Relaxed structures from a DFT study of HNMe2 adsorbed on Ir(111), with a quarter layer of O in fcc hollows (2×2)

They can include metastable forms and reference structures, such as a clean host or a free molecule. Learned potentials proposed many of the starting structures, and made any amorphous part.

A slab (C2H7Ir64NO4), relaxed in r2SCAN+rVV10 with the first 32 atoms held:
78
Lattice="10.8437 0 0 -5.4218 9.3909 0 0 0 29" pbc="T T F"
Ir 0 1.565 5
Ir 2.711 1.565 5
Ir 5.422 1.565 5
Ir 8.133 1.565 5
Ir -1.355 3.913 5
Ir 1.355 3.913 5
Ir 4.066 3.913 5
Ir 6.777 3.913 5
Ir -2.711 6.261 5
Ir 0 6.261 5
Ir 2.711 6.261 5
Ir 5.422 6.261 5
Ir -4.066 8.608 5
Ir -1.355 8.608 5
Ir 1.355 8.608 5
Ir 4.066 8.608 5
Ir 1.355 0.783 7.213
Ir 4.066 0.783 7.213
Ir 6.777 0.783 7.213
Ir 9.488 0.783 7.213
Ir 0 3.13 7.213
Ir 2.711 3.13 7.213
Ir 5.422 3.13 7.213
Ir 8.133 3.13 7.213
Ir -1.355 5.478 7.213
Ir 1.355 5.478 7.213
Ir 4.066 5.478 7.213
Ir 6.777 5.478 7.213
Ir -2.711 7.826 7.213
Ir 0 7.826 7.213
Ir 2.711 7.826 7.213
Ir 5.422 7.826 7.213
Ir -1.352 2.35 9.379
Ir 1.36 2.345 9.397
Ir 4.072 2.349 9.381
Ir 6.782 2.34 9.4
Ir -2.703 4.691 9.379
Ir -0.001 4.691 9.379
Ir 2.719 4.693 9.377
Ir 5.423 4.691 9.382
Ir -4.063 7.044 9.381
Ir -1.347 7.042 9.397
Ir 4.065 7.043 9.399
Ir 1.358 7.054 9.407
Ir -5.417 9.386 9.376
Ir -2.708 9.386 9.38
Ir 0.014 9.383 9.401
Ir 2.702 9.384 9.406
Ir 0.061 1.6 11.628
Ir 2.648 1.603 11.629
Ir 5.481 1.61 11.628
Ir 8.077 1.607 11.626
Ir -1.354 3.91 11.56
Ir 1.357 3.852 11.63
Ir 4.069 3.911 11.556
Ir 6.779 3.858 11.632
Ir -2.663 6.288 11.629
Ir -0.06 6.28 11.614
Ir 2.77 6.275 11.614
Ir 5.373 6.29 11.632
Ir -1.371 8.543 11.608
Ir -4.064 8.61 11.556
Ir 4.082 8.55 11.605
Ir 1.359 8.59 11.714
O 4.06 0.799 12.833
O 9.496 0.801 12.841
O 1.353 5.471 12.851
O 6.778 5.48 12.852
N 1.363 8.641 13.917
H 6.797 0.261 14.047
H 3.46 8.544 14.224
H -0.735 8.603 14.237
H 0.099 7.044 14.444
H 2.583 7.011 14.443
C 0.16 8.118 14.612
C 2.554 8.087 14.607
H 0.258 8.312 15.684
H 2.469 8.289 15.679

A slab (C2H7Ir64NO4), relaxed in r2SCAN+rVV10 with the first 32 atoms held:
78
Lattice="10.8437 0 0 -5.4218 9.3909 0 0 0 29" pbc="T T F"
Ir 0 1.565 5
Ir 2.711 1.565 5
Ir 5.422 1.565 5
Ir 8.133 1.565 5
Ir -1.355 3.913 5
Ir 1.355 3.913 5
Ir 4.066 3.913 5
Ir 6.777 3.913 5
Ir -2.711 6.261 5
Ir 0 6.261 5
Ir 2.711 6.261 5
Ir 5.422 6.261 5
Ir -4.066 8.608 5
Ir -1.355 8.608 5
Ir 1.355 8.608 5
Ir 4.066 8.608 5
Ir 1.355 0.783 7.213
Ir 4.066 0.783 7.213
Ir 6.777 0.783 7.213
Ir 9.488 0.783 7.213
Ir 0 3.13 7.213
Ir 2.711 3.13 7.213
Ir 5.422 3.13 7.213
Ir 8.133 3.13 7.213
Ir -1.355 5.478 7.213
Ir 1.355 5.478 7.213
Ir 4.066 5.478 7.213
Ir 6.777 5.478 7.213
Ir -2.711 7.826 7.213
Ir 0 7.826 7.213
Ir 2.711 7.826 7.213
Ir 5.422 7.826 7.213
Ir -1.352 2.349 9.379
Ir 1.364 2.343 9.393
Ir 6.78 2.341 9.398
Ir 4.072 2.352 9.379
Ir -2.703 4.691 9.378
Ir 0.001 4.692 9.378
Ir 2.718 4.696 9.38
Ir 5.423 4.694 9.382
Ir -4.065 7.043 9.381
Ir -1.349 7.044 9.398
Ir 4.064 7.044 9.401
Ir 1.359 7.058 9.414
Ir -5.418 9.384 9.38
Ir -2.712 9.384 9.379
Ir 0.009 9.386 9.395
Ir 2.7 9.381 9.413
Ir 0.074 1.601 11.623
Ir 2.665 1.592 11.624
Ir 5.469 1.621 11.611
Ir 8.084 1.609 11.609
Ir 1.362 3.831 11.623
Ir -1.351 3.91 11.559
Ir 4.067 3.914 11.556
Ir 6.781 3.86 11.629
Ir -2.664 6.284 11.629
Ir -0.062 6.28 11.608
Ir 2.773 6.292 11.633
Ir 5.371 6.29 11.636
Ir -1.38 8.539 11.61
Ir 4.07 8.539 11.632
Ir -4.067 8.606 11.556
Ir 1.339 8.617 11.724
O 9.523 0.796 12.818
O 1.361 5.441 12.819
O 4.074 0.777 12.858
O 6.779 5.477 12.852
N 1.021 8.798 13.904
H 0.144 9.32 13.881
H 7.492 1.214 14.219
H -0.067 7.013 14.207
C 7.407 0.227 14.669
H 1.646 6.932 14.658
C 0.757 7.557 14.664
H 2.959 9.136 14.66
H 7.052 0.325 15.699
H 0.496 7.819 15.694

A slab (C2H7Ir64NO4), relaxed in r2SCAN+rVV10 with the first 32 atoms held:
78
Lattice="10.8437 0 0 -5.4218 9.3909 0 0 0 29" pbc="T T F"
Ir 0 1.565 5
Ir 2.711 1.565 5
Ir 5.422 1.565 5
Ir 8.133 1.565 5
Ir -1.355 3.913 5
Ir 1.355 3.913 5
Ir 4.066 3.913 5
Ir 6.777 3.913 5
Ir -2.711 6.261 5
Ir 0 6.261 5
Ir 2.711 6.261 5
Ir 5.422 6.261 5
Ir -4.066 8.608 5
Ir -1.355 8.608 5
Ir 1.355 8.608 5
Ir 4.066 8.608 5
Ir 1.355 0.783 7.213
Ir 4.066 0.783 7.213
Ir 6.777 0.783 7.213
Ir 9.488 0.783 7.213
Ir 0 3.13 7.213
Ir 2.711 3.13 7.213
Ir 5.422 3.13 7.213
Ir 8.133 3.13 7.213
Ir -1.355 5.478 7.213
Ir 1.355 5.478 7.213
Ir 4.066 5.478 7.213
Ir 6.777 5.478 7.213
Ir -2.711 7.826 7.213
Ir 0 7.826 7.213
Ir 2.711 7.826 7.213
Ir 5.422 7.826 7.213
Ir -1.352 2.349 9.383
Ir 1.36 2.345 9.405
Ir 4.071 2.35 9.383
Ir 6.781 2.344 9.4
Ir -2.704 4.691 9.381
Ir 0 4.69 9.38
Ir 2.718 4.692 9.377
Ir 5.423 4.692 9.383
Ir -4.063 7.044 9.383
Ir -1.349 7.041 9.4
Ir 1.359 7.047 9.394
Ir 4.067 7.042 9.401
Ir -5.415 9.386 9.378
Ir -2.708 9.385 9.385
Ir 0.008 9.387 9.386
Ir 2.709 9.386 9.395
Ir 0.055 1.594 11.635
Ir 2.653 1.599 11.637
Ir 5.476 1.61 11.629
Ir 8.076 1.607 11.632
Ir -1.353 3.912 11.561
Ir 1.355 3.852 11.632
Ir 4.066 3.913 11.559
Ir 6.778 3.853 11.632
Ir -2.658 6.288 11.632
Ir -0.059 6.284 11.622
Ir 2.769 6.283 11.623
Ir 5.367 6.292 11.637
Ir -1.369 8.541 11.625
Ir 4.077 8.544 11.624
Ir -4.066 8.608 11.56
Ir 1.355 8.609 11.602
O 4.07 0.784 12.842
O 9.481 0.78 12.845
O 6.777 5.479 12.848
O 1.357 5.483 12.862
H 1.238 8.612 13.393
H -1.215 7.744 14.337
H 2.582 8.111 14.511
C 1.532 8.381 14.569
H 0.934 6.471 14.769
H 1.362 9.373 14.988
N 0.729 7.404 15.108
C -0.679 7.679 15.296
H -0.797 8.631 15.816
H -1.129 6.886 15.891

A slab (C2H7Ir64NO4), relaxed in rev-vdW-DF2 with the first 32 atoms held:
78
Lattice="10.9141 0 0 -5.4571 9.4519 0 0 0 29.1885" pbc="T T F"
Ir 0 1.575 5.033
Ir 2.729 1.575 5.033
Ir 5.457 1.575 5.033
Ir 8.186 1.575 5.033
Ir -1.364 3.938 5.033
Ir 1.364 3.938 5.033
Ir 4.092 3.938 5.033
Ir 6.821 3.938 5.033
Ir -2.729 6.302 5.033
Ir 0 6.302 5.033
Ir 2.729 6.302 5.033
Ir 5.457 6.302 5.033
Ir -4.092 8.664 5.033
Ir -1.364 8.664 5.033
Ir 1.364 8.664 5.033
Ir 4.092 8.664 5.033
Ir 1.364 0.788 7.26
Ir 4.092 0.788 7.26
Ir 6.821 0.788 7.26
Ir 9.55 0.788 7.26
Ir 0 3.15 7.26
Ir 2.729 3.15 7.26
Ir 5.457 3.15 7.26
Ir 8.186 3.15 7.26
Ir -1.364 5.514 7.26
Ir 1.364 5.514 7.26
Ir 4.092 5.514 7.26
Ir 6.821 5.514 7.26
Ir -2.729 7.877 7.26
Ir 0 7.877 7.26
Ir 2.729 7.877 7.26
Ir 5.457 7.877 7.26
Ir -1.362 2.365 9.441
Ir 4.098 2.363 9.442
Ir -2.723 4.722 9.441
Ir -0.001 4.722 9.441
Ir 2.735 4.724 9.438
Ir 5.458 4.723 9.443
Ir -4.09 7.089 9.443
Ir -5.453 9.448 9.436
Ir -2.726 9.448 9.441
Ir 1.368 2.361 9.464
Ir 6.825 2.356 9.467
Ir -1.357 7.088 9.465
Ir 1.366 7.101 9.469
Ir 4.092 7.089 9.466
Ir 0.014 9.445 9.463
Ir 2.719 9.445 9.467
Ir -1.363 3.936 11.634
Ir 4.095 3.936 11.631
Ir -4.09 8.665 11.631
Ir 0.055 1.607 11.7
Ir 2.669 1.611 11.701
Ir 5.511 1.617 11.702
Ir 8.135 1.615 11.698
Ir 1.365 3.882 11.703
Ir 6.822 3.888 11.704
Ir -2.684 6.327 11.702
Ir -0.055 6.318 11.688
Ir 2.783 6.312 11.685
Ir 5.414 6.328 11.704
Ir -1.38 8.606 11.679
Ir 4.11 8.613 11.675
Ir 1.371 8.645 11.789
O 4.083 0.807 12.927
O 9.557 0.807 12.936
O 1.362 5.506 12.945
O 6.823 5.515 12.945
N 1.399 8.705 14.014
H 6.906 0.273 14.132
H 3.507 8.539 14.298
H -0.705 8.755 14.354
H 2.575 7.028 14.546
H 0.069 7.149 14.549
C 2.583 8.114 14.698
C 0.179 8.227 14.72
H 2.517 8.333 15.777
H 0.295 8.413 15.801

A slab (C2H7Ir64NO4), relaxed in vdW-DF2 with the first 32 atoms held:
78
Lattice="11.2731 0 0 -5.6365 9.7628 0 0 0 30.1484" pbc="T T F"
Ir 0 1.627 5.198
Ir 2.818 1.627 5.198
Ir 5.637 1.627 5.198
Ir 8.455 1.627 5.198
Ir -1.409 4.068 5.198
Ir 1.409 4.068 5.198
Ir 4.227 4.068 5.198
Ir 7.045 4.068 5.198
Ir -2.818 6.509 5.198
Ir 0 6.509 5.198
Ir 2.818 6.509 5.198
Ir 5.637 6.509 5.198
Ir -4.227 8.949 5.198
Ir -1.409 8.949 5.198
Ir 1.409 8.949 5.198
Ir 4.227 8.949 5.198
Ir 1.409 0.814 7.499
Ir 4.227 0.814 7.499
Ir 7.045 0.814 7.499
Ir 9.864 0.814 7.499
Ir 0 3.254 7.499
Ir 2.818 3.254 7.499
Ir 5.637 3.254 7.499
Ir 8.455 3.254 7.499
Ir -1.409 5.695 7.499
Ir 1.409 5.695 7.499
Ir 4.227 5.695 7.499
Ir 7.045 5.695 7.499
Ir -2.818 8.136 7.499
Ir 0 8.136 7.499
Ir 2.818 8.136 7.499
Ir 5.637 8.136 7.499
Ir -1.408 2.442 9.742
Ir 4.231 2.441 9.744
Ir -2.811 4.876 9.738
Ir -0.001 4.88 9.741
Ir 2.826 4.879 9.738
Ir 5.637 4.879 9.742
Ir -4.226 7.322 9.742
Ir -5.632 9.758 9.737
Ir -2.816 9.76 9.742
Ir 1.411 2.441 9.769
Ir 7.046 2.434 9.767
Ir -1.405 7.323 9.76
Ir 1.41 7.336 9.777
Ir 4.222 7.324 9.762
Ir 0.015 9.755 9.765
Ir 2.808 9.757 9.775
Ir -1.405 4.065 12.005
Ir 4.23 4.067 12.002
Ir -4.224 8.952 12
Ir 0.1 1.687 12.108
Ir 2.717 1.691 12.11
Ir 5.727 1.7 12.104
Ir 8.358 1.7 12.1
Ir 1.411 3.968 12.112
Ir 7.047 3.98 12.11
Ir 2.918 6.548 12.095
Ir -2.739 6.553 12.106
Ir -0.105 6.55 12.085
Ir 5.551 6.559 12.11
Ir -1.429 8.84 12.075
Ir 4.248 8.843 12.075
Ir 1.411 8.934 12.177
O 4.224 0.819 13.242
O 9.87 0.826 13.238
O 1.406 5.699 13.259
O 7.044 5.699 13.275
N 1.377 9.031 14.518
H 6.947 0.282 14.62
H -0.731 8.86 14.815
H 3.482 9.137 14.858
H 0.19 7.355 15.06
H 2.763 7.521 15.071
C 0.183 8.433 15.214
C 2.625 8.588 15.234
H 0.246 8.647 16.285
H 2.513 8.779 16.306
